Relaxed crystal structures

Li3IrO4 (Cmmm), relaxed in r2SCAN:
{"group": "Cmmm", "cell": {"a": 5.914, "b": 7.939, "c": 3.062}, "sites": [["Li", "2a", 0, 0, 0], ["Li", "4f", 0.25, 0.25, 0.5], ["Ir", "2b", 0.5, 0, 0], ["O", "4h", 0.276, 0, 0.5], ["O", "4i", 0, 0.261, 0]]}

Ca3EuO4 (P4/mmm), relaxed in r2SCAN:
{"group": "P4/mmm", "cell": {"a": 3.445, "c": 9.737}, "sites": [["Ca", "1a", 0, 0, 0], ["Ca", "2h", 0.5, 0.5, 0.2439], ["Eu", "1b", 0, 0, 0.5], ["O", "1c", 0.5, 0.5, 0], ["O", "1d", 0.5, 0.5, 0.5], ["O", "2g", 0, 0, 0.243]]}

LiEu3O4 (Pnma), relaxed in r2SCAN:
{"group": "Pnma", "cell": {"a": 11.367, "b": 3.447, "c": 11.62}, "sites": [["Li", "4c", 0.1531, 0.25, 0.0959], ["Eu", "4c", 0.1313, 0.25, 0.574], ["Eu", "4c", 0.3591, 0.25, 0.7969], ["Eu", "4c", 0.3991, 0.25, 0.3899], ["O", "4c", 0.022, 0.25, 0.3844], ["O", "4c", 0.2394, 0.25, 0.9614], ["O", "4c", 0.2693, 0.25, 0.2181], ["O", "4c", 0.4449, 0.25, 0.6059]]}

NaNi3O4 (P-1), relaxed in r2SCAN:
{"group": "P-1", "cell": {"a": 2.957, "b": 5.139, "c": 9.859, "alpha": 86.03, "beta": 82.26, "gamma": 88.97}, "sites": [["Na", "2i", 0.1343, 0.3798, 0.7497], ["Ni", "1a", 0, 0, 0], ["Ni", "1e", 0.5, 0.5, 0], ["Ni", "2i", 0.2468, 0.7486, 0.4952], ["Ni", "2i", 0.3697, 0.1231, 0.2516], ["O", "2i", 0.0595, 0.7139, 0.8859], ["O", "2i", 0.1754, 0.0415, 0.6188], ["O", "2i", 0.3147, 0.4114, 0.3934], ["O", "2i", 0.4177, 0.8359, 0.1079]]}

Pu3O4Te (P4/mmm), relaxed in r2SCAN:
{"group": "P4/mmm", "cell": {"a": 3.94, "c": 9.089}, "sites": [["Pu", "1a", 0, 0, 0], ["Pu", "2h", 0.5, 0.5, 0.2773], ["O", "4i", 0, 0.5, 0.1515], ["Te", "1b", 0, 0, 0.5]]}

LiNi3O4 (P-1), relaxed in r2SCAN:
{"group": "P-1", "cell": {"a": 2.924, "b": 5.014, "c": 9.604, "alpha": 85.82, "beta": 81.59, "gamma": 89.76}, "sites": [["Li", "2i", 0.1315, 0.3789, 0.7463], ["Ni", "1a", 0, 0, 0], ["Ni", "1e", 0.5, 0.5, 0], ["Ni", "2i", 0.2475, 0.7457, 0.4982], ["Ni", "2i", 0.382, 0.1247, 0.2506], ["O", "2i", 0.0566, 0.7038, 0.8802], ["O", "2i", 0.1675, 0.0527, 0.6213], ["O", "2i", 0.3239, 0.4304, 0.3824], ["O", "2i", 0.4933, 0.8279, 0.1154]]}
